Relaxed point defects in KBa3Ga5Se10Cl2 (P1)

Each is one defect in a periodic cell, named by the atoms that it adds and removes. Nearby atoms may have rearranged, and its site needn't be the most stable one. Unless it was free, the lattice is the bulk crystal's, which may come from another functional.

Ga in place of one Cl atom (Ba9Cl5Ga16K3Se30, charge -1, atomic moments summing to 0.6 μB), loosely relaxed in r2SCAN+rVV10:
63
Lattice="-4.382 -4.3393 7.8248 -8.6076 8.6364 0.0441 -12.8261 -4.2809 -7.7283" pbc="T T T"
K -12.938 -4.138 -7.66
Se -15.647 2.959 -5.616
Cl -14.027 -2.1 -5.49
Se -10.539 -3.769 -5.404
Se -17.52 -0.594 -5.441
Ga -20.024 2.931 -4.267
Ga -16.718 1.31 -4.243
Ba -16.081 -3.443 -3.548
Ba -11.891 -0.892 -3.463
Ba -20.494 -1.012 -3.417
Ba -16.44 5.123 -3.169
Se -14.96 0.343 -2.95
Se -13.018 -4.699 -2.84
Se -13.03 3.976 -2.815
Se -9.794 1.945 -2.698
Se -18.412 2.034 -2.726
Cl -18.284 -2.304 -1.724
Ga -14.084 -6.505 -1.628
Ga -14.09 2.137 -1.608
Cl -9.931 -2.2 -1.515
Se -5.638 -2.04 -0.809
Se -3.643 1.143 -0.769
Se -7.275 3.172 -0.718
Se -15.942 -5.431 -0.536
Se -13.863 -2.292 -0.48
Se -22.503 -2.207 -0.511
Se -12.271 1.062 -0.451
Se -20.844 1.131 -0.41
Se -15.955 3.128 -0.423
K -16.553 -0.334 -0.283
Ba -10.638 4.023 -0.054
Ba -19.52 -4.464 0.112
K -8.684 0.051 0.167
Ba -11.047 -4.391 0.329
Ga -4.637 -0.456 0.672
Ga -6.285 4.714 0.764
Ga -14.893 4.908 0.798
Ga -14.906 -3.892 0.992
Ga -21.905 -0.467 1.01
Ga -13.155 -0.595 1.066
Se -2.735 -1.444 1.799
Se -16.812 -2.888 2.046
Se -8.126 -2.876 2.034
Se -8.164 5.592 1.986
Se -13.225 3.77 2.14
Se -6.121 0.631 2.224
Cl -9.749 2.153 2.248
Se -11.306 -1.502 2.251
Ga -17.957 0.788 2.251
Se -13.418 -4.934 2.51
Se -14.726 0.52 2.554
Se -10.158 -5.809 3.175
Ga -7.077 -1.202 3.403
Ga -12.332 5.624 3.364
Ga -15.701 -1.414 3.619
Ga -12.016 -3.279 3.995
Ba -11.704 0.971 4.381
Ba -15.922 3.575 4.411
Se -5.391 -2.166 4.824
Se -10.783 4.594 4.87
Se -8.569 -0.194 4.954
Ga -9.973 -2.345 5.55
Cl -13.943 2.075 6.166

Ga in place of one Cl atom (Ba9Cl5Ga16K3Se30, charge -3, atomic moments summing to 0.6 μB), loosely relaxed in r2SCAN+rVV10:
63
Lattice="-4.382 -4.3393 7.8248 -8.6076 8.6364 0.0441 -12.8261 -4.2809 -7.7283" pbc="T T T"
K -12.929 -4.158 -7.678
Cl -13.879 -2.083 -5.466
Se -17.502 -0.617 -5.494
Se -15.661 2.959 -5.549
Se -19.185 4.795 -5.328
Ga -20.051 2.844 -4.265
Ga -16.722 1.25 -4.229
Ba -16.022 -3.326 -3.56
Ba -20.505 -1.06 -3.398
Ba -11.898 -0.696 -3.394
Ba -16.443 5.195 -3.193
Se -13.011 4.327 -2.989
Se -15.059 0.181 -2.922
Se -13.037 -4.764 -2.84
Se -9.917 2.087 -2.758
Se -18.465 1.907 -2.728
Cl -18.244 -2.253 -1.699
Ga -14.078 2.197 -1.718
Ga -14.136 -6.54 -1.625
Cl -9.983 -2.203 -1.517
Se -5.613 -1.927 -0.799
Se -7.224 3.08 -0.78
Se -15.999 -5.405 -0.588
Se -3.365 1.129 -0.62
Se -13.859 -2.315 -0.461
Se -22.519 -2.224 -0.498
Se -16.04 3.237 -0.467
Se -12.242 1.002 -0.43
Se -20.909 1.107 -0.374
K -16.551 -0.258 -0.223
Ba -10.645 3.966 -0.098
Ba -19.45 -4.454 0.126
K -8.664 0.053 0.139
Ba -11.107 -4.393 0.339
Ga -4.547 -0.405 0.709
Ga -6.293 4.636 0.713
Ga -14.91 4.96 0.751
Ga -14.977 -3.888 0.981
Ga -13.06 -0.653 1.1
Ga -21.925 -0.517 1.058
Se -2.695 -1.447 1.868
Se -16.867 -2.816 2.013
Se -8.106 -2.835 2.031
Se -8.171 5.507 1.962
Se -13.241 3.799 2.08
Se -6.078 0.653 2.237
Ga -17.925 0.925 2.31
Cl -9.775 2.122 2.258
Se -11.317 -1.672 2.363
Se -14.678 0.569 2.44
Se -13.562 -5.009 2.471
Se -10.23 -5.657 3.163
Ga -7.062 -1.172 3.407
Ga -12.339 5.605 3.359
Ga -15.77 -1.256 3.559
Ga -12.089 -3.571 4.21
Ba -11.717 0.818 4.382
Ba -15.986 3.572 4.462
Se -5.396 -2.191 4.806
Se -10.81 4.543 4.878
Se -8.471 -0.095 4.981
Ga -9.756 -2.474 5.432
Cl -13.923 2.047 6.148

Ga in place of one Se atom (Ba9Cl6Ga16K3Se29, charge +1), loosely relaxed in r2SCAN+rVV10:
63
Lattice="-4.382 -4.3393 7.8248 -8.6076 8.6364 0.0441 -12.8261 -4.2809 -7.7283" pbc="T T T"
Cl -13.994 -2.238 -5.637
Se -19.049 4.876 -5.536
Se -17.524 -0.606 -5.337
Ga -19.88 3.02 -4.258
Ga -16.569 1.317 -4.231
Ba -11.874 -1.062 -3.713
Ba -16.168 5.437 -3.69
Ba -16.003 -3.321 -3.519
Ba -20.489 -0.999 -3.467
Se -14.913 0.185 -2.955
Se -12.957 -4.683 -2.884
Se -13.153 4.009 -2.882
Se -6.649 0.249 -2.842
Se -18.155 2.31 -2.741
Cl -18.342 -2.371 -1.758
Cl -9.73 -2.271 -1.799
Ga -13.756 1.941 -1.805
Ga -14.058 -6.479 -1.683
Se -11.726 0.984 -0.957
Se -13.67 -2.186 -0.658
Se -15.898 -5.335 -0.625
Se -5.553 -2.462 -0.558
Se -22.409 -2.375 -0.554
Se -20.806 1.128 -0.506
Se -7.318 3.075 -0.498
Se -3.726 0.875 -0.419
Se -15.536 2.443 -0.142
K -17.68 -0.026 0.017
K -0.064 0.005 -0.002
Ba -10.736 4.045 0.049
Ba -19.489 -4.515 0.138
Ba -10.969 -4.337 0.108
K -8.557 -0.106 0.124
Ga -14.864 -3.661 0.76
Ga -12.83 -0.376 0.754
Ga -21.826 -0.55 0.873
Ga -6.25 4.709 0.857
Ga -4.752 -0.791 0.967
Ga -14.869 4.489 1.02
Ga -14.672 0.916 1.706
Se -16.698 -2.725 1.967
Se -8.091 5.68 2.03
Se -8.168 -3.272 2.09
Se -2.875 -1.755 2.13
Se -19.955 -1.458 2.081
Se -11.084 -1.42 2.058
Cl -18.384 2.175 2.232
Cl -9.701 2.091 2.292
Se -13.394 -4.744 2.38
Se -13.248 3.32 2.396
Se -6.23 0.302 2.493
Ga -15.882 -0.759 3.2
Ga -12.434 -2.829 3.478
Ga -7.178 -1.614 3.546
Ga -12.469 5.311 3.684
Ba -11.612 0.967 4.507
Se -14.007 -1.425 4.611
Ba -16.514 3.188 4.613
Se -5.661 -2.706 5.037
Se -8.725 -0.605 5.062
Se -10.758 4.465 5.07
Cl -14.1 2.025 6.108
Ga -9.891 -2.387 6.211

Ga in place of one Se atom (Ba9Cl6Ga16K3Se29, charge +3), relaxed in r2SCAN+rVV10:
63
Lattice="-4.382 -4.3393 7.8248 -8.6076 8.6364 0.0441 -12.8261 -4.2809 -7.7283" pbc="T T T"
Se -17.629 -0.693 -5.681
Cl -14.124 -2.214 -5.613
Se -18.917 4.896 -5.446
Ga -16.605 1.16 -4.468
Ga -19.949 2.997 -4.392
Ba -15.979 5.194 -3.556
Ba -20.447 -0.931 -3.538
Ba -16.128 -3.31 -3.446
Ba -12.084 -1.414 -3.409
Se -15.007 0.19 -2.973
Se -18.363 1.849 -3.016
Se -12.941 -4.704 -2.894
Se -6.928 0.367 -2.792
Se -12.734 3.869 -2.711
Cl -9.632 -2.305 -1.797
Ga -13.915 1.971 -1.775
Ga -14.032 -6.508 -1.658
Cl -18.368 -2.243 -1.674
Se -7.601 3.164 -0.786
Se -20.788 0.916 -0.667
Se -22.556 -2.251 -0.596
Se -5.747 -2.267 -0.587
Se -3.826 0.966 -0.601
Se -15.859 2.894 -0.644
Se -15.786 -5.394 -0.479
Ba -10.449 -4.962 -0.489
Se -13.939 -2.106 -0.539
Se -12.064 1.045 -0.542
Ba -19.491 -4.539 0.024
K -17.189 -8.496 0.13
K -17.053 -0.257 0.3
K -8.909 -0.082 0.254
Ba -10.998 4.245 0.3
Ga -6.431 4.812 0.718
Ga -15.097 4.582 0.814
Ga -14.555 -3.867 0.915
Ga -21.767 -0.579 0.91
Ga -4.852 -0.605 0.887
Ga -13.219 -0.433 0.957
Se -12.647 -5.018 1.898
Se -8.271 5.725 1.905
Se -8.524 -3.092 2.036
Se -19.854 -1.551 2.027
Se -2.929 -1.444 2.034
Cl -9.796 2.171 2.263
Se -16.315 -3.178 2.399
Se -6.43 0.432 2.359
Cl -18.238 2.11 2.367
Se -13.53 3.739 2.41
Se -14.712 0.547 2.559
Ga -10.976 -3.511 2.708
Se -11.606 -1.204 2.656
Ga -7.359 -1.412 3.541
Ga -12.585 5.654 3.558
Ga -15.4 -1.43 3.735
Ba -11.778 1.508 4.504
Ba -16.28 3.23 4.481
Ga -13.087 -2.124 4.612
Se -10.862 4.654 4.861
Se -5.729 -2.363 5.008
Se -8.936 -0.426 5.004
Ga -9.981 -2.236 6.166
Cl -14.186 2.069 6.287

Ga in place of one Se atom (Ba9Cl6Ga16K3Se29, charge -1), relaxed in r2SCAN+rVV10:
63
Lattice="-4.382 -4.3393 7.8248 -8.6076 8.6364 0.0441 -12.8261 -4.2809 -7.7283" pbc="T T T"
Cl -13.993 -2.267 -5.583
Se -19.003 4.858 -5.529
Se -17.536 -0.601 -5.378
Ga -19.826 2.998 -4.255
Ga -16.551 1.29 -4.245
Ba -11.898 -1.115 -3.566
Ba -16.128 5.329 -3.613
Ba -20.537 -1.145 -3.537
Ba -15.926 -3.222 -3.329
Se -15.004 0.14 -2.859
Se -13.2 3.864 -2.899
Se -12.84 -4.669 -2.829
Se -6.633 0.259 -2.842
Se -18.083 2.341 -2.744
Cl -18.396 -2.362 -1.725
Cl -9.683 -2.328 -1.732
Ga -13.854 1.922 -1.682
Ga -22.548 2.117 -1.654
Se -11.91 0.851 -0.797
Se -15.836 -5.504 -0.642
Se -5.324 -2.39 -0.565
Se -22.513 -2.319 -0.591
Se -13.829 -2.293 -0.561
Se -7.343 3.127 -0.576
Se -3.696 1.009 -0.518
Se -20.702 1.071 -0.521
Ba -10.77 3.949 -0.202
K -17.5 -0.036 -0.002
Se -15.524 2.509 -0.005
K -17.213 -8.586 0.1
Ba -19.465 -4.553 0.148
K -8.612 -0.088 0.119
Ba -10.982 -4.356 0.186
Ga -14.936 -3.853 0.835
Ga -6.274 4.726 0.826
Ga -21.793 -0.565 0.856
Ga -4.639 -0.646 0.947
Ga -13.229 -0.389 0.964
Ga -14.731 4.555 0.996
Se -16.894 -3.181 1.991
Se -8.079 -3.2 2.02
Se -19.928 -1.502 2.042
Se -11.231 -1.486 2.009
Se -8.086 5.652 2.076
Se -2.694 -1.344 2.16
Cl -9.747 2.064 2.182
Ga -14.806 1.079 2.29
Cl -18.439 2.166 2.278
Se -12.921 3.7 2.29
Se -13.392 -4.871 2.432
Se -6.232 0.388 2.413
Ga -16.062 -0.995 2.933
Ga -12.49 -2.885 3.488
Ga -7.137 -1.539 3.498
Ga -12.302 5.608 3.557
Ba -11.888 0.967 4.254
Se -14.164 -1.577 4.546
Ba -16.417 3.191 4.512
Se -8.765 -0.528 4.943
Se -10.692 4.539 4.95
Se -5.547 -2.542 4.971
Ga -9.903 -2.311 6.126
Cl -14.07 2.084 6.175

Ga in place of one Se atom (Ba9Cl6Ga16K3Se29, charge -3), loosely relaxed in r2SCAN+rVV10:
63
Lattice="-4.382 -4.3393 7.8248 -8.6076 8.6364 0.0441 -12.8261 -4.2809 -7.7283" pbc="T T T"
K -12.888 -4.215 -7.693
Se -15.591 2.89 -5.56
Cl -13.844 -2.181 -5.482
Se -17.349 -0.752 -5.364
Se -19.061 4.688 -5.404
Ga -19.977 2.698 -4.42
Ga -16.63 1.197 -4.205
Ba -20.491 -1.129 -3.451
Ba -16.002 5.519 -3.487
Ba -15.923 -3.224 -3.408
Ba -11.829 -0.903 -3.411
Se -12.965 -4.896 -2.95
Se -13.045 4.033 -2.933
Se -14.967 0.257 -2.781
Se -18.446 1.82 -2.798
Ga -9.774 1.501 -2.568
Cl -9.717 -2.377 -1.717
Ga -14.041 2.217 -1.72
Cl -18.253 -2.253 -1.644
Ga -22.647 1.99 -1.65
Ga -5.676 2.358 -1.385
Se -8.309 3.161 -1.355
Se -15.968 3.234 -0.664
Se -15.876 -5.502 -0.64
Se -22.339 -2.404 -0.581
Se -13.824 -2.346 -0.618
Se -5.26 -2.225 -0.607
Se -3.533 1.088 -0.542
Se -12.238 1.162 -0.532
Se -20.823 1 -0.444
Ba -10.95 -4.463 0.113
K -8.607 -0.018 0.102
Ba -10.918 4.312 0.098
Ba -19.412 -4.477 0.182
K -17.222 0.037 0.196
Ga -6.056 4.173 0.441
Ga -14.892 4.755 0.814
Ga -14.865 -3.942 0.88
Ga -13.185 -0.544 0.891
Ga -4.539 -0.498 0.888
Ga -21.845 -0.67 0.962
Se -7.934 5.314 1.731
Se -8.157 -2.99 1.945
Se -11.218 -1.452 1.915
Se -16.735 -2.982 1.983
Se -2.709 -1.469 2.142
Cl -9.766 2.138 2.19
Se -13.274 -5.022 2.328
Cl -18.32 2.209 2.266
Se -13.337 3.665 2.311
Se -14.793 0.465 2.357
Se -6.18 0.488 2.365
Ga -7.216 -1.386 3.464
Ga -12.431 5.526 3.536
Ga -12.421 -2.924 3.58
Ga -15.522 -1.491 3.712
Ba -11.88 0.971 4.174
Ba -16.296 3.411 4.395
Se -5.588 -2.381 4.924
Se -8.758 -0.352 4.936
Se -10.823 4.42 4.923
Se -10.576 -3.92 4.953
Cl -14.101 2.186 6.067

Ga in place of one Se atom (Ba9Cl6Ga16K3Se29, charge +2, atomic moments summing to 0.6 μB), relaxed in r2SCAN+rVV10:
63
Lattice="-4.382 -4.3393 7.8248 -8.6076 8.6364 0.0441 -12.8261 -4.2809 -7.7283" pbc="T T T"
Cl -14.008 -2.222 -5.637
Se -19.042 4.884 -5.525
Se -17.534 -0.597 -5.305
Ga -16.569 1.338 -4.238
Ga -19.872 3.033 -4.24
Ba -11.862 -1.097 -3.737
Ba -16.152 5.447 -3.7
Ba -16.039 -3.343 -3.561
Ba -20.501 -1.027 -3.465
Se -14.862 0.233 -3
Se -12.974 -4.686 -2.876
Se -13.07 4.069 -2.934
Se -6.639 0.241 -2.828
Se -18.137 2.337 -2.731
Ga -13.727 1.995 -1.875
Cl -18.346 -2.395 -1.763
Cl -9.738 -2.265 -1.797
Ga -14.063 -6.497 -1.685
Ga -5.519 1.962 -1.592
Se -11.733 1.025 -0.935
Se -13.719 -2.191 -0.708
Se -15.908 -5.353 -0.633
Se -5.561 -2.482 -0.567
Se -22.405 -2.376 -0.527
Se -20.808 1.125 -0.512
Se -7.33 3.069 -0.465
Se -3.738 0.876 -0.402
Se -15.531 2.474 -0.217
K -17.692 -0.02 -0.041
K -0.063 0.009 0.024
Ba -19.538 -4.516 0.133
Ba -10.928 -4.381 0.085
K -8.56 -0.108 0.124
Ba -10.73 4.088 0.149
Ga -14.846 -3.712 0.74
Ga -12.799 -0.46 0.651
Ga -21.818 -0.542 0.886
Ga -6.256 4.712 0.882
Ga -4.77 -0.801 0.959
Ga -14.913 4.498 1.012
Ga -14.648 1.009 1.647
Se -16.669 -2.709 1.917
Se -8.204 -3.252 2.088
Se -2.897 -1.782 2.125
Se -19.938 -1.446 2.079
Se -11.134 -1.358 2.095
Se -8.089 5.682 2.063
Cl -18.292 2.146 2.222
Cl -9.742 2.072 2.326
Se -13.364 -4.757 2.353
Se -13.321 3.297 2.418
Se -6.249 0.302 2.477
Ga -15.788 -0.9 3.229
Ga -12.413 -2.866 3.485
Ga -7.196 -1.6 3.547
Ga -12.481 5.317 3.711
Ba -11.62 1.006 4.594
Ba -16.496 3.24 4.645
Se -13.976 -1.485 4.667
Se -5.682 -2.701 5.039
Se -8.751 -0.6 5.061
Se -10.772 4.444 5.073
Cl -14.119 2.023 6.151

Ga in place of one Se atom (Ba9Cl6Ga16K3Se29, charge -2, atomic moments summing to 0.5 μB), loosely relaxed in r2SCAN+rVV10:
63
Lattice="-4.382 -4.3393 7.8248 -8.6076 8.6364 0.0441 -12.8261 -4.2809 -7.7283" pbc="T T T"
K -12.89 -4.224 -7.686
Se -15.579 2.865 -5.591
Cl -13.862 -2.177 -5.486
Se -19.06 4.678 -5.398
Se -17.351 -0.747 -5.35
Ga -19.971 2.689 -4.403
Ga -16.608 1.2 -4.2
Ba -11.823 -0.921 -3.5
Ba -16.042 5.436 -3.49
Ba -15.939 -3.254 -3.411
Ba -20.492 -1.139 -3.44
Se -12.959 -4.898 -2.948
Se -13.097 4.031 -2.922
Se -14.935 0.237 -2.793
Se -18.414 1.845 -2.785
Ga -9.782 1.852 -2.787
Cl -9.714 -2.274 -1.715
Ga -14.001 2.158 -1.701
Cl -18.247 -2.258 -1.641
Ga -22.642 1.989 -1.644
Ga -5.643 2.37 -1.344
Se -8.353 3.158 -1.345
Se -15.866 -5.499 -0.621
Se -22.369 -2.413 -0.577
Se -13.768 -2.364 -0.636
Se -5.23 -2.26 -0.605
Se -12.144 1.107 -0.556
Se -15.916 3.185 -0.63
Se -3.54 1.081 -0.537
Se -20.82 0.986 -0.446
Ba -10.903 -4.474 0.073
K -8.649 0.054 0.085
Ba -10.93 4.337 0.144
Ba -19.435 -4.483 0.161
K -17.259 0.069 0.167
Ga -6.045 4.189 0.487
Ga -14.882 4.751 0.831
Ga -14.826 -3.927 0.857
Ga -13.148 -0.587 0.893
Ga -4.544 -0.519 0.888
Ga -21.848 -0.679 0.959
Se -7.935 5.303 1.751
Se -8.164 -2.977 1.923
Se -16.727 -2.975 1.954
Se -11.26 -1.504 2.046
Se -2.708 -1.47 2.149
Cl -9.775 2.13 2.206
Se -13.247 -5.064 2.301
Se -14.782 0.472 2.315
Se -6.194 0.49 2.339
Cl -18.338 2.216 2.307
Se -13.342 3.659 2.339
Ga -7.22 -1.377 3.451
Ga -12.367 -3.117 3.612
Ga -15.728 -1.393 3.602
Ga -12.434 5.531 3.55
Ba -11.858 1.022 4.219
Ba -16.294 3.444 4.397
Se -5.59 -2.35 4.924
Se -8.768 -0.366 4.943
Se -10.825 4.426 4.932
Se -10.607 -3.956 5.058
Cl -14.123 2.181 6.073

Ga in place of one Se atom (Ba9Cl6Ga16K3Se29, charge -4, atomic moments summing to 0.7 μB), loosely relaxed in r2SCAN+rVV10:
63
Lattice="-4.382 -4.3393 7.8248 -8.6076 8.6364 0.0441 -12.8261 -4.2809 -7.7283" pbc="T T T"
K -12.854 -4.261 -7.648
Cl -13.856 -2.166 -5.469
Se -15.617 2.903 -5.541
Se -17.377 -0.75 -5.3
Se -19.053 4.706 -5.348
Ga -20.013 2.75 -4.333
Ga -16.648 1.205 -4.185
Ba -15.939 5.605 -3.49
Ba -15.963 -3.209 -3.424
Ba -20.515 -1.113 -3.429
Ba -11.832 -0.888 -3.42
Se -12.976 -4.826 -2.854
Se -13.01 4.047 -2.943
Se -14.948 0.296 -2.772
Se -18.455 1.828 -2.748
Ga -9.75 1.49 -2.608
Cl -9.715 -2.385 -1.74
Ga -14.011 2.244 -1.718
Cl -18.288 -2.288 -1.623
Ga -22.672 2.015 -1.619
Ga -5.618 2.178 -1.354
Se -8.359 3.143 -1.306
Se -15.939 3.259 -0.671
Se -15.926 -5.489 -0.647
Se -22.386 -2.412 -0.557
Se -13.866 -2.3 -0.615
Se -5.189 -2.249 -0.609
Se -3.31 0.935 -0.6
Se -12.208 1.187 -0.521
Se -20.858 1.016 -0.413
Ba -10.944 -4.47 0.103
K -8.622 0.006 0.069
Ba -10.897 4.355 0.128
Ba -19.57 -4.519 0.156
K -17.174 0.01 0.166
Ga -6.252 4.105 0.455
Ga -14.868 4.771 0.815
Ga -14.907 -3.924 0.855
Ga -13.171 -0.522 0.89
Ga -4.465 -0.501 0.86
Ga -21.879 -0.683 0.977
Se -8.146 -2.962 1.911
Se -11.2 -1.459 1.884
Se -8.042 5.415 1.867
Se -16.779 -2.977 1.964
Se -2.683 -1.465 2.18
Se -6.163 0.531 2.239
Cl -9.782 2.136 2.218
Cl -18.267 2.166 2.182
Se -13.31 -5.016 2.272
Se -13.326 3.664 2.319
Se -14.77 0.462 2.376
Ga -7.197 -1.314 3.394
Ga -12.397 -2.959 3.545
Ga -12.425 5.532 3.543
Ga -15.537 -1.522 3.687
Ba -11.842 0.886 4.228
Ba -16.241 3.426 4.347
Se -10.59 -4.092 4.838
Se -5.584 -2.298 4.87
Se -8.732 -0.372 4.916
Se -10.844 4.436 4.96
Cl -14.056 2.176 6.038

Ga in place of one K atom (Ba9Cl6Ga16K2Se30, charge +2), relaxed in r2SCAN+rVV10:
63
Lattice="-4.382 -4.3393 7.8248 -8.6076 8.6364 0.0441 -12.8261 -4.2809 -7.7283" pbc="T T T"
Cl -13.681 -2.919 -6.742
Se -19.043 4.834 -5.982
Se -17.491 -0.554 -5.41
Ga -19.974 3.04 -4.563
Ga -16.542 1.402 -4.376
Ba -16.02 -3.077 -3.617
Ba -15.894 5.287 -3.343
Ba -11.707 -0.792 -3.24
Se -12.917 -4.548 -3.108
Se -18.154 2.617 -3.087
Se -14.971 0.249 -2.975
Se -9.745 1.966 -2.86
Se -6.496 0.061 -2.831
Se -12.931 3.873 -2.807
Ga -22.405 2.197 -1.895
Cl -18.249 -2.311 -1.694
Cl -9.615 -2.282 -1.663
Ga -14 2.036 -1.653
Ga -5.628 1.918 -1.623
Se -15.675 -5.274 -0.811
Se -20.603 1.042 -0.839
Se -22.398 -2.423 -0.654
Se -13.925 -2.239 -0.626
Se -5.247 -2.441 -0.514
Se -15.88 3.003 -0.534
Se -7.435 3.069 -0.526
Se -3.804 0.998 -0.413
Se -12.167 1.087 -0.427
Ga -16.183 -7.521 -0.101
Ba -19.625 -4.528 -0.068
Ba -10.732 -4.514 0.14
K -17.194 -0.023 0.109
K -8.758 0.019 0.235
Ba -10.929 4.246 0.218
Ga -21.603 -0.604 0.643
Ga -6.278 4.676 0.763
Ga -14.789 -3.814 0.928
Ga -13.21 -0.578 0.944
Ga -4.696 -0.696 1.001
Ga -14.894 4.581 0.958
Se -16.769 -3.129 2.031
Se -8.198 -3.134 2.004
Se -19.812 -1.384 1.987
Se -8.134 5.527 2.025
Se -11.349 -1.556 2.103
Se -13.282 -5.047 2.3
Se -2.855 -1.567 2.337
Cl -18.342 2.061 2.302
Se -14.85 0.434 2.364
Se -6.291 0.37 2.461
Cl -9.979 2.167 2.455
Se -13.344 3.589 2.524
Ga -12.388 -3.174 3.532
Ga -15.768 -1.452 3.481
Ga -7.323 -1.51 3.529
Ga -12.681 5.539 3.743
Ba -7.651 3.016 4.183
Ba -12.027 0.797 4.427
Ba -16.307 3.217 4.474
Se -8.992 -0.594 4.944
Se -5.839 -2.483 5.123
Se -11.146 4.552 5.446
Cl -14.088 2.102 6.279

Ga in place of one K atom (Ba9Cl6Ga16K2Se30, charge +1, atomic moments summing to 0.6 μB), loosely relaxed in r2SCAN+rVV10:
63
Lattice="-4.382 -4.3393 7.8248 -8.6076 8.6364 0.0441 -12.8261 -4.2809 -7.7283" pbc="T T T"
Se -19.233 4.822 -5.948
Cl -13.779 -2.185 -5.815
Se -17.543 -0.563 -5.373
Ga -20.031 3.005 -4.527
Ga -16.63 1.402 -4.327
Ba -15.975 -3.102 -3.655
Ba -20.548 -1.247 -3.472
Ba -11.855 -0.939 -3.456
Ba -15.919 5.316 -3.343
Se -12.932 -4.602 -3.019
Se -18.243 2.575 -3.018
Se -15.037 0.276 -2.937
Se -9.77 1.892 -2.857
Se -12.922 3.863 -2.83
Ga -22.471 2.148 -1.832
Cl -18.251 -2.302 -1.712
Cl -9.692 -2.251 -1.732
Ga -14.01 2.038 -1.663
Se -15.788 -5.396 -0.777
Se -20.667 1.043 -0.708
Se -22.44 -2.422 -0.608
Se -5.223 -2.4 -0.557
Se -13.917 -2.305 -0.619
Se -7.362 3.056 -0.573
Se -12.181 1.014 -0.499
Se -15.874 3.056 -0.548
Se -3.661 1.019 -0.433
Ga -16.56 -7.755 -0.164
Ba -19.579 -4.457 0.065
Ba -10.767 -4.496 0.104
K -17.21 -0.003 0.119
Ba -10.888 4.18 0.147
K -8.685 -0.013 0.167
Ga -21.745 -0.578 0.73
Ga -6.31 4.669 0.807
Ga -14.854 -3.893 0.89
Ga -13.207 -0.617 0.926
Ga -14.859 4.624 0.927
Ga -4.629 -0.659 0.958
Se -8.16 -3.105 1.995
Se -16.785 -3.044 1.993
Se -11.344 -1.572 2.113
Se -19.911 -1.359 2.05
Se -8.189 5.475 2.052
Se -2.778 -1.548 2.225
Se -13.294 -5.085 2.278
Cl -18.332 2.088 2.308
Cl -9.891 2.059 2.322
Se -14.797 0.441 2.378
Se -6.226 0.394 2.425
Se -13.286 3.582 2.427
Ga -12.411 -3.196 3.52
Ga -15.732 -1.453 3.475
Ga -7.211 -1.501 3.505
Ga -12.536 5.515 3.646
Ba -11.931 0.829 4.391
Ba -16.229 3.23 4.431
Se -8.856 -0.562 4.944
Se -10.816 -4.227 4.962
Se -5.698 -2.515 5.07
Se -10.919 4.513 5.157
Ga -9.884 -2.39 6.186
Cl -14.032 2.067 6.245

Ga in place of one Ba atom (Ba8Cl6Ga16K3Se30, charge +1), loosely relaxed in r2SCAN+rVV10:
63
Lattice="-4.382 -4.3393 7.8248 -8.6076 8.6364 0.0441 -12.8261 -4.2809 -7.7283" pbc="T T T"
Cl -13.908 -2.2 -5.473
Se -15.58 2.961 -5.519
Se -17.588 -0.597 -5.307
Se -19.077 4.798 -5.326
Ga -20.045 2.89 -4.279
Ga -16.689 1.313 -4.138
Ba -11.782 -1.007 -3.541
Ba -16.007 -3.157 -3.418
Ba -15.739 5.494 -3.382
Ba -20.582 -1 -3.335
Se -13.11 -4.832 -2.885
Se -14.991 0.189 -2.89
Se -9.583 1.822 -2.912
Se -12.823 3.843 -2.854
Se -18.507 1.909 -2.721
Cl -9.538 -2.16 -1.778
Ga -13.954 2.029 -1.767
Ga -22.818 1.979 -1.681
Cl -18.347 -2.267 -1.599
Se -15.876 3.168 -0.801
Se -16.032 -5.506 -0.659
Se -13.765 -2.369 -0.675
Se -5.197 -2.215 -0.691
Se -12.119 0.973 -0.627
Se -7.28 3.077 -0.615
Se -20.94 1.037 -0.477
Se -22.432 -2.347 -0.436
Ba -10.894 -4.47 -0.247
Se -3.587 1.207 -0.211
K -17.051 0.002 0.038
Ba -10.757 4.174 -0.047
K -0.147 -0.049 0.066
K -8.77 0.173 0.176
Ba -19.465 -4.326 0.429
Ga -14.822 -3.983 0.744
Ga -14.769 4.682 0.654
Ga -13.139 -0.62 0.84
Ga -6.314 4.684 0.871
Ga -21.86 -0.565 1.048
Ga -4.634 -0.594 0.961
Se -8.155 -2.897 1.633
Se -16.638 -3.039 1.987
Se -11.22 -1.467 2.025
Se -13.23 3.449 1.971
Se -8.231 5.574 1.982
Se -13.109 -5.039 2.192
Se -14.676 0.399 2.33
Cl -9.788 2.162 2.302
Se -2.972 -1.59 2.37
Se -6.205 0.433 2.48
Cl -17.586 2.383 2.663
Ga -12.262 -3.11 3.359
Ga -15.597 -1.456 3.478
Ga -7.216 -1.43 3.47
Ga -12.665 5.186 3.461
Ga -8.348 -4.292 3.56
Ba -11.86 0.947 4.341
Se -6.261 -3.326 4.672
Se -10.418 -4.018 4.811
Se -8.695 -0.389 5.002
Se -11.076 4.358 5.049
Cl -14.109 2.044 6.019
Ga -9.668 -2.176 6.283
